Relaxed surfaces of La2SbTe (P4/mmm)

Miller indices refer to the conventional cell with roughly a = 4.6 Å, c = 6.5 Å. A slab's termination, or an adsorbate's site, needn't be the most stable one. Unless it was free, the lattice is the bulk crystal's, which may come from another functional.

A (001) slab with LaTe beyond the crystal's formula (La5Sb2Te3), relaxed in r2SCAN+rVV10:
10
Lattice="4.5922 0 0 0 4.5922 0 0 0 28.6154" pbc="T T F"
Te 0 0 7.652
La 2.296 2.296 8.022
La 0 0 11.025
Sb 2.296 2.296 11.109
Te 0 0 14.308
La 2.296 2.296 14.308
Sb 2.296 2.296 17.507
La 0 0 17.591
La 2.296 2.296 20.593
Te 0 0 20.964
